Relaxed structures from a DFT study of Cl on O's site in amorphous In-Ga oxide (In:Ga = 1:2)

They can include metastable forms and reference structures, such as a clean host or a free molecule. Learned potentials proposed many of the starting structures, and made any amorphous part.

A periodic cell (ClGa48In24O107, charge +1), relaxed in r2SCAN:
180
Lattice="13.1812 0 0 0 13.1812 0 0 0 13.1812" pbc="T T T"
O 8.057 8.597 0.141
In 1.273 8.73 0.125
Ga 8.153 0.596 0.245
In 3.705 10.893 0.248
O 2.787 4.535 0.398
O 1.466 1.937 0.593
O 7.821 5.325 0.661
O 5.211 7.332 0.948
Ga 9.7 8.788 0.891
O 8.49 12.112 0.935
In 11.909 6.51 1.006
Ga 4.822 0.656 1.131
O 8.627 2.182 1.052
In 6.887 3.459 1.127
O 3.265 12.81 1.132
O 1.649 10.595 1.399
Ga 6.837 11.352 1.445
Ga 10.442 11.905 1.429
In 7.221 7.159 1.542
Ga 0.721 12.17 1.67
In 10.585 2.256 1.893
O 5.066 2.266 1.961
O 9.369 7.35 1.991
O 2.124 8.065 2.017
O 12.243 11.438 2.039
Ga 2.292 4.893 2.127
O 10.057 10.139 2.142
O 12.375 8.168 2.204
O 0.534 5.739 2.309
O 4.163 10.066 2.276
Ga 1.044 2.069 2.364
O 12.516 2.845 2.374
O 5.712 12.532 2.367
O 10.345 0.239 2.52
O 7.247 9.949 2.487
O 11.086 5.2 2.596
In 4.259 7.769 2.779
O 1.05 0.316 2.965
Ga 12.025 9.869 2.984
Ga 0.728 7.61 3.123
Ga 2.351 9.961 3.103
O 7.013 3.68 3.167
O 3.451 5.791 3.217
O 1.756 3.511 3.257
Ga 12.698 4.455 3.305
Ga 9.987 6.434 3.436
O 6.226 7.338 3.404
Ga 4.672 11.424 3.475
Ga 8.664 10.202 3.558
O 0.604 9.554 3.846
In 5.72 2.22 3.912
O 10.112 2.436 4.101
O 2.895 11.609 4.051
Ga 9.494 0.48 4.183
O 7.707 1.036 4.221
O 8.435 5.904 4.254
O 3.309 8.841 4.351
O 8.681 11.776 4.534
In 8.467 3.83 4.554
O 8.755 8.684 4.586
O 11.204 10.102 4.607
Ga 1.744 12.926 4.626
Ga 7.435 7.39 4.728
O 10.975 7.12 4.779
O 5.894 11.098 4.829
O 5.169 0.487 4.955
Ga 6.902 12.732 4.964
O 12.43 4.329 5.122
In 3.24 5.054 5.15
Cl 1.012 6.77 5.137
O 4.767 3.64 5.19
O 0.348 12.148 5.514
O 12.733 1.661 5.622
Ga 11.299 2.88 5.6
Ga 10.428 8.732 5.635
O 2.481 1.042 5.713
O 10.347 0.205 5.852
In 13.057 10.12 5.888
O 9.933 4.312 6.043
Ga 3.083 8.554 6.12
O 3.832 6.81 6.238
O 7.445 3.324 6.344
In 11.518 5.872 6.34
Ga 12.162 13.114 6.318
Ga 4.122 0.683 6.512
O 6.884 7.566 6.493
O 2.09 4.27 6.685
O 11.996 8.506 6.651
In 1.142 2.392 6.787
Ga 5.663 3.542 6.795
O 1.652 9.469 6.84
In 9.366 11.691 6.785
O 7.312 12.521 6.822
In 5.557 10.904 6.855
O 9.365 9.581 6.984
O 11.591 11.345 7.167
Ga 5.356 6.806 7.278
O 4.427 9.207 7.261
O 5.179 1.892 7.439
Ga 8.986 3.361 7.478
O 10.884 2.716 7.568
O 4.356 12.39 7.598
Ga 7.968 8.648 7.686
O 5.252 4.996 7.805
O 13.03 6.286 7.811
O 10.413 6.891 7.87
O 12.286 0.573 8.082
Ga 1.217 5.122 8.127
O 8.773 1.622 8.212
O 6.998 10.143 8.187
In 6.835 0.9 8.317
O 0.243 3.546 8.428
Ga 12.085 7.849 8.396
O 2.031 1.498 8.477
Ga 10.487 0.97 8.614
Ga 1.455 9.862 8.684
O 8.483 4.551 8.793
O 8.076 7.483 9.039
O 12.836 9.58 8.959
Ga 11.593 11.048 9.035
O 1.801 11.661 8.951
O 9.914 12.354 8.987
Ga 11.75 3.435 9.062
O 5.204 7.321 9.069
Ga 4.241 8.9 9.152
Ga 9.491 6.093 9.259
In 0.646 0.15 9.396
O 2.265 5.607 9.502
O 2.527 8.761 9.593
In 3.68 12.139 9.739
O 6.611 2.425 9.846
O 10.958 4.887 9.785
In 4.348 5.336 9.777
Ga 6.667 11.032 9.771
O 4.917 10.442 9.936
O 6.524 12.821 9.927
O 4.135 0.945 10.046
Ga 2.758 2.128 10.056
O 11.11 1.999 10.155
Ga 7.498 3.922 10.264
O 11.829 7.534 10.258
Ga 7.007 6.982 10.441
O 10.61 10.147 10.398
O 12.4 12.18 10.395
O 6.31 5.291 10.549
O 3.369 3.638 10.936
O 1.364 1.301 11.119
O 8.772 6.349 11.066
O 7.87 10.569 11.066
In 9.549 11.853 11.1
In 5.713 1.324 11.337
In 12.093 5.771 11.253
Ga 11.629 8.967 11.378
O 0.262 4.197 11.468
O 6.036 8.188 11.482
Ga 9.987 2.185 11.637
O 8.775 3.584 11.628
O 3.795 6.299 11.606
O 8.979 0.622 11.745
In 1.944 5.431 11.708
O 3.015 12.06 11.769
O 13.115 9.847 12.124
Ga 12.636 11.636 12.144
Ga 6.948 9.574 12.297
In 0.009 2.372 12.402
Ga 9.07 5.253 12.506
Ga 4.493 7.682 12.498
O 5.808 3.361 12.56
O 3.229 9.002 12.647
Ga 2.345 0.382 12.724
O 3.902 1.525 12.707
O 0.43 6.797 12.665
Ga 3.989 3.375 12.775
O 10.877 11.763 12.795
O 10.876 5.282 12.875
O 10.994 8.212 12.95
O 11.236 2.154 13.005
O 6.348 0.492 13.135
O 0.505 12.788 13.116
O 5.856 10.739 13.172

A periodic cell (ClGa48In24O107, charge +1), relaxed in HSE06:
180
Lattice="13.1812 0 0 0 13.1812 0 0 0 13.1812" pbc="T T T"
In 1.293 8.737 0.115
Ga 8.149 0.592 0.232
O 8.046 8.605 0.153
In 3.715 10.899 0.251
O 2.792 4.536 0.398
O 1.438 1.922 0.599
O 7.823 5.323 0.652
O 5.202 7.33 0.946
Ga 9.688 8.782 0.904
O 8.486 12.118 0.931
O 8.637 2.173 1.041
In 11.932 6.525 0.991
Ga 4.828 0.66 1.131
In 6.904 3.454 1.133
O 3.278 12.812 1.123
O 1.655 10.596 1.402
Ga 6.838 11.356 1.444
Ga 10.438 11.895 1.427
In 7.209 7.148 1.527
Ga 0.717 12.16 1.675
In 10.587 2.223 1.89
O 5.099 2.255 1.97
O 9.329 7.365 2.011
O 2.119 8.068 2.008
O 12.239 11.43 2.038
Ga 2.291 4.881 2.13
O 10.049 10.141 2.142
O 12.363 8.157 2.226
O 0.54 5.733 2.306
O 4.162 10.065 2.275
Ga 1.024 2.06 2.368
O 12.496 2.845 2.385
O 5.704 12.527 2.358
O 10.34 0.228 2.523
O 7.242 9.975 2.505
O 11.096 5.249 2.578
In 4.257 7.759 2.776
O 1.049 0.307 2.97
Ga 12.031 9.865 2.986
Ga 0.732 7.611 3.117
Ga 2.354 9.959 3.098
O 1.762 3.492 3.236
O 7.044 3.658 3.168
O 3.44 5.788 3.225
Ga 12.678 4.469 3.29
Ga 9.986 6.453 3.435
O 6.228 7.333 3.388
Ga 4.675 11.418 3.468
Ga 8.663 10.203 3.565
O 0.607 9.557 3.842
In 5.733 2.227 3.915
O 2.898 11.61 4.045
O 10.112 2.437 4.103
Ga 9.496 0.474 4.19
O 7.715 1.022 4.228
O 8.442 5.902 4.257
O 3.307 8.831 4.338
O 8.688 11.769 4.55
In 8.478 3.839 4.563
O 8.749 8.685 4.589
O 11.211 10.09 4.606
Ga 1.745 12.918 4.634
Ga 7.435 7.386 4.714
O 10.95 7.117 4.804
O 5.88 11.122 4.841
O 5.189 0.513 4.967
Ga 6.908 12.736 4.982
O 12.406 4.341 5.103
Cl 1.01 6.775 5.126
O 4.775 3.645 5.191
In 3.252 5.059 5.157
O 0.345 12.148 5.524
Ga 11.304 2.881 5.598
Ga 10.423 8.737 5.643
O 2.485 1.024 5.735
O 12.741 1.67 5.652
O 10.357 0.194 5.847
In 13.05 10.12 5.882
O 9.937 4.306 6.053
Ga 3.077 8.559 6.108
O 3.828 6.815 6.234
O 7.449 3.341 6.341
In 11.511 5.871 6.342
Ga 12.165 13.117 6.33
Ga 4.139 0.684 6.514
O 6.874 7.56 6.479
O 2.081 4.275 6.67
O 11.986 8.524 6.66
In 1.156 2.394 6.795
Ga 5.669 3.542 6.795
O 1.647 9.479 6.828
In 9.375 11.688 6.778
O 7.325 12.515 6.832
In 5.55 10.91 6.856
O 9.344 9.583 6.978
O 4.417 9.221 7.243
O 11.579 11.347 7.175
Ga 5.352 6.799 7.269
O 5.202 1.89 7.442
Ga 8.984 3.35 7.476
O 10.876 2.703 7.565
O 4.364 12.394 7.6
Ga 7.951 8.644 7.678
O 5.234 4.995 7.798
O 13.033 6.295 7.788
O 10.426 6.884 7.883
O 12.281 0.559 8.097
Ga 1.21 5.125 8.118
O 8.771 1.61 8.196
O 6.977 10.132 8.183
In 6.844 0.894 8.328
O 0.225 3.56 8.406
Ga 12.092 7.849 8.396
O 2.007 1.519 8.501
Ga 10.483 0.964 8.622
Ga 1.454 9.874 8.671
O 8.49 4.532 8.8
Ga 11.739 3.43 9.048
O 8.065 7.468 9.021
O 12.84 9.584 8.952
Ga 11.597 11.048 9.041
O 1.812 11.669 8.962
O 9.917 12.352 9.004
O 5.189 7.324 9.052
Ga 4.238 8.908 9.127
Ga 9.486 6.081 9.251
In 0.648 0.148 9.399
O 2.257 5.587 9.503
O 2.529 8.774 9.568
In 3.684 12.138 9.748
O 10.97 4.889 9.778
In 4.334 5.351 9.771
Ga 6.663 11.03 9.763
O 6.637 2.403 9.873
O 4.913 10.444 9.92
O 6.505 12.815 9.916
O 4.122 0.942 10.059
O 11.096 2.006 10.148
Ga 2.751 2.127 10.076
Ga 7.497 3.918 10.27
O 11.857 7.536 10.267
Ga 7.004 6.972 10.429
O 10.625 10.149 10.413
O 12.42 12.169 10.396
O 6.299 5.285 10.524
O 3.374 3.64 10.936
O 1.353 1.302 11.127
O 8.761 6.338 11.052
O 7.865 10.579 11.063
In 9.555 11.844 11.103
In 12.094 5.768 11.244
In 5.697 1.326 11.339
Ga 11.634 8.96 11.39
O 0.267 4.214 11.492
O 6.046 8.178 11.482
Ga 9.99 2.181 11.641
O 8.786 3.587 11.626
O 3.783 6.311 11.597
In 1.946 5.434 11.715
O 8.999 0.612 11.75
O 3.033 12.065 11.776
O 13.112 9.84 12.143
Ga 12.637 11.63 12.146
Ga 6.95 9.573 12.291
In 0.016 2.386 12.403
Ga 9.075 5.255 12.5
Ga 4.495 7.684 12.492
O 5.811 3.361 12.582
Ga 2.345 0.378 12.731
O 3.894 1.538 12.715
O 0.44 6.809 12.666
O 3.24 9.011 12.65
Ga 3.995 3.385 12.771
O 10.878 11.768 12.794
O 10.878 5.319 12.863
O 11.248 2.168 13.001
O 10.987 8.22 12.964
O 6.346 0.499 13.122
O 0.518 12.764 13.119
O 5.862 10.732 13.174

A periodic cell (ClGa48In24O107, charge -1), relaxed in r2SCAN:
180
Lattice="13.1812 0 0 0 13.1812 0 0 0 13.1812" pbc="T T T"
O 8.038 8.6 0.132
In 1.281 8.766 0.149
Ga 8.12 0.569 0.184
In 3.729 10.896 0.234
O 1.5 1.877 0.579
O 2.96 4.611 0.605
O 7.829 5.327 0.634
O 5.152 7.267 0.94
Ga 9.659 8.809 0.928
O 8.499 12.095 0.885
O 8.621 2.131 1.026
In 11.888 6.54 0.983
Ga 4.838 0.625 1.126
In 6.923 3.446 1.102
O 3.268 12.787 1.116
O 1.674 10.569 1.381
Ga 6.863 11.323 1.43
Ga 10.463 11.892 1.407
In 7.186 7.143 1.505
Ga 0.751 12.144 1.626
In 10.58 2.205 1.88
O 5.126 2.234 1.957
O 9.323 7.367 2.017
O 12.266 11.4 1.99
O 2.138 8.061 2.081
O 10.055 10.158 2.162
Ga 1.047 2.015 2.335
Ga 2.335 4.844 2.306
O 12.333 8.127 2.302
O 4.179 10.034 2.273
O 5.731 12.5 2.34
O 12.515 2.817 2.356
O 0.575 5.697 2.405
O 10.364 0.199 2.529
O 7.279 9.946 2.499
O 11.064 5.219 2.574
In 4.226 7.647 2.841
O 1.028 0.262 2.946
Ga 12.053 9.866 3.002
O 7.096 3.661 3.138
Ga 0.721 7.557 3.143
Ga 2.385 9.912 3.115
O 1.813 3.368 3.263
Ga 12.648 4.438 3.268
Ga 9.995 6.466 3.45
O 6.235 7.325 3.379
O 3.41 5.745 3.455
Ga 4.697 11.388 3.458
Ga 8.687 10.199 3.584
In 5.778 2.228 3.909
O 0.623 9.588 3.851
O 2.92 11.584 4.036
O 10.16 2.423 4.09
Ga 9.532 0.466 4.196
O 7.749 1.01 4.21
O 8.451 5.905 4.274
O 3.36 8.821 4.397
In 8.535 3.834 4.541
O 8.766 8.67 4.594
O 11.208 10.091 4.618
O 8.709 11.764 4.565
Ga 1.766 12.904 4.607
Ga 7.433 7.383 4.715
O 10.983 7.113 4.811
O 5.921 11.086 4.823
O 5.225 0.478 4.926
Ga 6.934 12.724 4.984
O 12.467 4.339 5.093
O 4.859 3.657 5.173
Cl 0.98 6.859 5.203
In 3.044 4.781 5.37
O 0.363 12.163 5.524
O 2.543 1.031 5.621
Ga 11.351 2.881 5.609
O 12.809 1.717 5.674
Ga 10.441 8.72 5.667
O 10.399 0.204 5.848
In 13.066 10.132 5.9
O 9.999 4.311 6.034
Ga 3.038 8.46 6.147
Ga 12.228 0.004 6.335
O 7.522 3.273 6.309
In 11.623 5.875 6.354
O 3.731 6.699 6.357
Ga 4.149 0.702 6.455
O 6.84 7.591 6.46
In 1.358 2.701 6.584
O 11.994 8.534 6.699
Ga 5.745 3.552 6.77
O 1.674 9.518 6.839
In 5.505 10.866 6.827
In 9.409 11.69 6.797
O 7.341 12.518 6.836
O 9.348 9.577 6.985
O 4.428 9.147 7.243
O 11.608 11.336 7.184
Ga 5.337 6.764 7.264
O 5.223 1.895 7.392
Ga 9.013 3.356 7.471
O 4.362 12.407 7.549
O 10.859 2.669 7.556
Ga 7.931 8.652 7.657
O 5.486 4.997 7.815
O 13.157 6.354 7.79
O 10.469 6.836 7.859
O 12.241 0.537 8.116
O 8.76 1.621 8.249
O 6.956 10.141 8.173
In 6.832 0.894 8.315
O 1.958 1.585 8.318
O 0.175 3.629 8.361
Ga 12.125 7.839 8.441
Ga 10.466 0.943 8.629
O 2.775 4.339 8.719
Ga 1.105 5.204 8.712
Ga 1.492 9.891 8.694
O 8.539 4.551 8.795
Ga 11.707 3.41 9.034
O 8.085 7.484 8.999
O 12.878 9.57 9.01
Ga 11.645 11.052 9.04
O 1.859 11.687 8.981
O 9.873 12.341 8.981
O 5.206 7.281 9.076
Ga 4.24 8.873 9.141
In 0.703 0.221 9.334
Ga 9.558 6.112 9.292
O 2.518 8.667 9.499
In 3.759 12.299 9.694
O 6.633 2.422 9.849
Ga 2.691 2.484 9.798
O 10.993 4.863 9.826
In 4.346 5.228 9.801
Ga 6.599 11.028 9.753
O 4.856 10.438 9.909
O 6.262 12.809 9.872
O 4.014 1.185 9.989
O 11.09 1.987 10.158
Ga 7.527 3.928 10.24
O 0.971 6.029 10.304
Ga 6.951 6.96 10.349
O 11.593 7.536 10.258
O 10.629 10.185 10.405
O 12.449 12.207 10.355
O 6.294 5.256 10.565
O 1.363 1.385 11.03
O 8.708 6.339 11.024
O 7.831 10.603 11.033
In 9.549 11.849 11.09
O 3.249 3.722 11.161
In 12.26 5.77 11.205
In 5.607 1.405 11.319
Ga 11.601 8.962 11.392
O 3.687 6.366 11.485
O 6.028 8.162 11.468
Ga 9.967 2.172 11.635
O 8.774 3.584 11.636
O 8.935 0.612 11.681
O 3.127 12.125 11.73
O 0.179 4.202 12.113
In 1.912 5.405 12.059
O 13.115 9.846 12.093
Ga 12.644 11.632 12.09
Ga 6.941 9.555 12.254
In 13.161 2.233 12.41
Ga 9.081 5.285 12.47
Ga 4.468 7.651 12.468
O 5.796 3.366 12.572
O 3.237 9.01 12.643
Ga 2.375 0.415 12.654
O 3.926 1.522 12.753
O 10.863 5.401 12.798
O 10.892 11.799 12.772
Ga 3.98 3.364 12.876
O 0.414 6.897 12.9
O 11.191 2.024 13.013
O 10.986 8.311 13.009
O 6.325 0.471 13.069
O 0.536 12.766 13.063
O 5.872 10.709 13.166

A periodic cell (ClGa48In24O107, charge -1), relaxed in HSE06:
180
Lattice="13.1812 0 0 0 13.1812 0 0 0 13.1812" pbc="T T T"
O 8.018 8.607 0.145
In 1.296 8.776 0.149
Ga 8.118 0.568 0.175
In 3.738 10.901 0.238
O 1.468 1.85 0.588
O 2.946 4.606 0.597
O 7.829 5.323 0.623
O 5.145 7.265 0.94
Ga 9.638 8.811 0.94
O 8.493 12.101 0.884
O 8.634 2.126 1.013
In 11.888 6.571 0.962
Ga 4.844 0.631 1.125
In 6.938 3.439 1.106
O 3.283 12.788 1.107
O 1.678 10.565 1.389
Ga 6.862 11.326 1.429
Ga 10.46 11.882 1.407
In 7.174 7.128 1.491
Ga 0.746 12.133 1.632
In 10.587 2.176 1.876
O 5.164 2.223 1.965
O 9.294 7.377 2.026
O 12.262 11.391 1.994
O 2.141 8.062 2.081
O 10.042 10.161 2.161
Ga 1.034 2.004 2.346
Ga 2.338 4.822 2.308
O 12.339 8.12 2.312
O 4.178 10.039 2.272
O 5.725 12.497 2.332
O 12.505 2.822 2.37
O 0.591 5.682 2.416
O 10.36 0.191 2.529
O 7.274 9.972 2.516
O 11.074 5.271 2.552
In 4.224 7.631 2.843
O 1.03 0.249 2.954
Ga 12.071 9.86 3.008
O 7.127 3.641 3.137
Ga 0.731 7.541 3.133
Ga 2.391 9.907 3.115
O 1.852 3.334 3.244
Ga 12.622 4.458 3.254
Ga 9.992 6.487 3.449
O 6.238 7.316 3.363
O 3.41 5.733 3.452
Ga 4.702 11.385 3.454
Ga 8.686 10.201 3.591
In 5.796 2.231 3.91
O 0.629 9.592 3.854
O 2.926 11.582 4.035
O 10.162 2.427 4.086
Ga 9.536 0.461 4.2
O 7.76 0.997 4.216
O 8.458 5.903 4.274
O 3.364 8.809 4.386
In 8.546 3.842 4.547
O 8.763 8.667 4.59
O 11.217 10.078 4.614
O 8.717 11.758 4.579
Ga 1.77 12.893 4.619
Ga 7.432 7.38 4.702
O 10.964 7.11 4.831
O 5.908 11.108 4.837
O 5.247 0.498 4.937
Ga 6.943 12.726 5.004
O 12.444 4.355 5.075
O 4.866 3.645 5.173
Cl 0.98 6.864 5.197
In 3.056 4.774 5.365
O 0.359 12.162 5.535
Ga 11.355 2.886 5.605
O 2.548 1.006 5.65
O 12.814 1.729 5.695
Ga 10.438 8.725 5.67
O 10.41 0.194 5.841
In 13.059 10.133 5.899
O 10.004 4.304 6.043
Ga 3.033 8.461 6.136
Ga 12.231 0.012 6.341
O 7.529 3.285 6.301
O 3.728 6.702 6.347
In 11.621 5.88 6.358
O 6.83 7.585 6.446
Ga 4.17 0.7 6.457
In 1.371 2.7 6.592
O 11.984 8.549 6.707
Ga 5.753 3.547 6.767
O 1.668 9.52 6.83
In 5.495 10.868 6.828
In 9.418 11.689 6.795
O 7.36 12.516 6.847
O 9.327 9.579 6.972
O 4.416 9.158 7.229
O 11.595 11.337 7.19
Ga 5.332 6.754 7.253
O 5.248 1.889 7.397
Ga 9.013 3.344 7.467
O 10.854 2.657 7.552
Ga 7.916 8.649 7.647
O 4.373 12.409 7.554
O 5.472 4.993 7.8
O 13.155 6.367 7.781
O 10.477 6.831 7.869
O 12.241 0.525 8.125
O 8.76 1.611 8.236
O 6.938 10.132 8.165
In 6.843 0.886 8.329
O 1.933 1.61 8.343
O 0.157 3.653 8.336
Ga 12.127 7.844 8.443
Ga 10.466 0.94 8.635
O 2.765 4.366 8.728
Ga 1.096 5.213 8.705
Ga 1.491 9.905 8.683
O 8.537 4.531 8.795
Ga 11.7 3.408 9.02
O 8.068 7.471 8.981
O 12.881 9.58 8.999
Ga 11.649 11.057 9.045
O 1.867 11.7 8.985
O 9.878 12.343 8.996
O 5.189 7.281 9.061
Ga 4.236 8.88 9.12
In 0.704 0.222 9.341
Ga 9.545 6.096 9.277
O 2.519 8.691 9.49
Ga 6.598 11.026 9.743
In 3.761 12.296 9.702
Ga 2.686 2.48 9.818
O 10.995 4.863 9.815
In 4.328 5.245 9.796
O 6.658 2.396 9.88
O 4.857 10.439 9.894
O 6.261 12.802 9.865
O 4.006 1.178 10.001
O 11.081 1.996 10.151
Ga 7.524 3.922 10.244
O 0.956 6.014 10.307
Ga 6.941 6.951 10.335
O 11.617 7.546 10.266
O 10.641 10.193 10.417
O 12.466 12.199 10.357
O 6.279 5.247 10.537
O 1.349 1.388 11.039
O 8.693 6.324 11.005
O 7.825 10.605 11.028
In 9.549 11.841 11.091
O 3.249 3.727 11.156
In 12.251 5.765 11.191
In 5.591 1.411 11.326
Ga 11.601 8.962 11.404
O 3.677 6.367 11.49
O 6.031 8.151 11.467
Ga 9.972 2.169 11.639
O 8.786 3.586 11.629
O 8.958 0.602 11.69
O 3.144 12.131 11.736
O 0.174 4.219 12.125
In 1.902 5.417 12.061
O 13.108 9.842 12.112
Ga 12.643 11.627 12.092
Ga 6.937 9.553 12.248
In 13.171 2.257 12.414
Ga 9.081 5.286 12.458
Ga 4.465 7.652 12.467
O 5.796 3.368 12.591
Ga 2.375 0.408 12.665
O 3.244 9.018 12.651
O 3.916 1.538 12.764
O 10.859 5.441 12.782
O 10.891 11.802 12.772
Ga 3.982 3.379 12.867
O 0.426 6.914 12.914
O 11.205 2.041 13.01
O 10.968 8.326 13.021
O 6.323 0.482 13.058
O 0.551 12.734 13.067
O 5.875 10.706 13.166

A periodic cell (Ga48In24O108), relaxed in r2SCAN:
180
Lattice="13.1812 0 0 0 13.1812 0 0 0 13.1812" pbc="T T T"
O 5.895 10.762 0.035
In 1.289 8.703 0.142
O 8.053 8.643 0.181
In 3.731 10.823 0.183
Ga 8.174 0.579 0.266
Ga 4.064 3.095 0.252
O 1.639 1.866 0.546
O 2.954 4.519 0.54
O 7.987 5.381 0.615
In 12.001 6.505 0.948
O 5.23 7.263 0.944
Ga 9.7 8.74 0.946
O 8.5 12.089 0.937
O 3.311 12.729 1.023
Ga 4.88 0.495 1.101
O 8.699 2.156 1.073
In 7.106 3.552 1.067
O 1.689 10.557 1.355
Ga 10.48 11.809 1.407
Ga 6.896 11.305 1.511
In 7.241 7.154 1.561
Ga 0.729 12.114 1.613
O 4.516 2.151 1.833
In 10.729 2.137 1.88
O 12.291 11.305 1.979
O 9.342 7.336 2.072
O 2.166 8.061 2.085
O 10.061 10.098 2.165
Ga 1.255 2.015 2.323
O 12.73 2.794 2.321
Ga 2.358 4.858 2.25
O 12.471 8.037 2.299
O 4.191 10.047 2.256
O 0.616 5.581 2.376
O 5.748 12.544 2.365
O 10.436 0.123 2.49
O 11.059 5.134 2.456
O 7.258 9.955 2.617
In 4.283 7.753 2.787
O 1.072 0.261 2.895
Ga 12.077 9.759 2.984
O 6.593 3.519 3.073
Ga 2.358 9.923 3.091
O 2.308 3.242 3.211
Ga 12.588 4.405 3.206
O 3.464 5.822 3.328
Ga 0.844 7.499 3.253
Ga 9.912 6.222 3.435
O 6.236 7.345 3.413
Ga 4.667 11.405 3.431
Ga 8.731 10.157 3.646
In 4.708 2.726 3.774
O 10.231 2.356 3.911
O 0.644 9.542 3.88
O 2.894 11.624 4.008
O 8.298 5.673 4.11
Ga 9.594 0.376 4.158
O 7.902 1.137 4.22
In 8.153 3.389 4.436
O 3.374 8.882 4.376
O 8.737 8.592 4.641
O 11.197 9.998 4.576
O 8.803 11.752 4.564
Ga 1.731 12.938 4.588
O 10.901 6.995 4.741
Ga 7.465 7.23 4.729
O 5.854 11.446 4.819
O 5.074 0.95 4.925
O 1.12 6.711 4.878
Ga 6.71 13.16 4.944
O 12.434 4.356 5.029
O 4.403 3.982 5.346
In 2.854 5.457 5.334
Ga 11.204 2.958 5.541
O 0.313 12.21 5.469
O 2.398 1.144 5.616
O 12.679 1.757 5.636
Ga 10.426 8.613 5.638
O 9.647 3.992 5.775
O 10.344 0.266 5.894
In 12.486 6.325 5.874
In 13.031 10.18 5.864
Ga 3.13 8.729 6.156
Ga 12.155 0.001 6.315
O 7.213 3.286 6.387
O 3.752 6.979 6.437
Ga 3.987 0.812 6.523
O 6.9 7.549 6.491
O 12.112 8.422 6.52
In 9.309 11.725 6.738
O 7.22 12.746 6.75
In 1.047 2.502 6.822
Ga 5.469 3.627 6.797
O 1.649 9.567 6.816
In 5.639 11.07 6.831
O 1.924 4.444 6.928
O 9.436 9.613 6.951
O 11.613 11.372 7.135
Ga 5.37 6.871 7.329
O 4.515 9.37 7.255
Ga 8.896 3.423 7.376
O 4.963 2.022 7.525
O 4.29 12.467 7.508
O 10.848 2.827 7.551
Ga 8.03 8.687 7.654
O 13.08 6.377 7.812
O 5.26 5.077 7.878
O 10.375 7.102 7.866
O 12.241 0.633 8.072
O 7.149 10.309 8.101
O 8.713 1.724 8.211
In 6.741 1.078 8.276
O 2.036 1.436 8.337
Ga 12.012 7.856 8.394
Ga 1.053 5.128 8.471
Ga 10.424 1.038 8.552
O 0.22 3.464 8.65
O 8.577 4.639 8.749
Ga 1.423 9.88 8.665
O 12.797 9.584 8.873
O 1.76 11.682 8.932
O 9.884 12.392 8.928
O 8.052 7.577 9.043
Ga 11.568 11.061 8.993
Ga 11.643 3.48 9.065
O 5.197 7.367 9.112
Ga 4.293 8.976 9.131
Ga 9.611 6.207 9.248
In 0.61 0.18 9.349
O 2.575 8.845 9.545
Ga 6.736 11.147 9.715
In 3.661 12.156 9.657
O 11.037 4.983 9.821
Ga 2.782 2.139 9.889
O 6.558 2.594 9.851
In 4.601 5.263 9.88
O 4.996 10.527 9.877
O 6.584 12.939 9.877
O 4.159 0.951 9.962
O 11.036 2.01 10.134
O 1.215 5.919 10.082
Ga 7.654 3.977 10.217
O 11.763 7.567 10.276
O 3.193 3.821 10.413
O 10.607 10.177 10.386
O 12.373 12.197 10.362
Ga 7.126 7.06 10.504
O 6.498 5.343 10.665
O 1.416 1.28 11.031
O 8.881 6.459 11.049
In 12.457 5.802 11.122
O 7.87 10.64 11.057
In 9.577 11.898 11.066
In 5.698 1.415 11.309
Ga 11.596 8.973 11.398
O 3.817 6.275 11.526
O 6.07 8.219 11.51
O 8.843 3.621 11.644
Ga 10.011 2.177 11.662
O 3.034 11.991 11.69
O 8.973 0.634 11.758
O 0.303 4.131 11.94
In 2.071 5.221 11.869
O 13.136 9.838 12.086
Ga 12.643 11.615 12.096
Ga 6.978 9.626 12.293
In 0.063 2.215 12.445
Ga 9.253 5.332 12.439
O 3.912 1.508 12.516
Ga 4.534 7.618 12.481
Ga 2.407 0.332 12.614
O 3.261 8.929 12.647
O 5.749 3.383 12.736
O 11.036 5.361 12.734
O 0.519 6.811 12.803
O 10.891 11.756 12.77
O 11.271 2.029 13.014
O 11.037 8.278 13.024
O 6.369 0.574 13.127
O 0.514 12.788 13.065
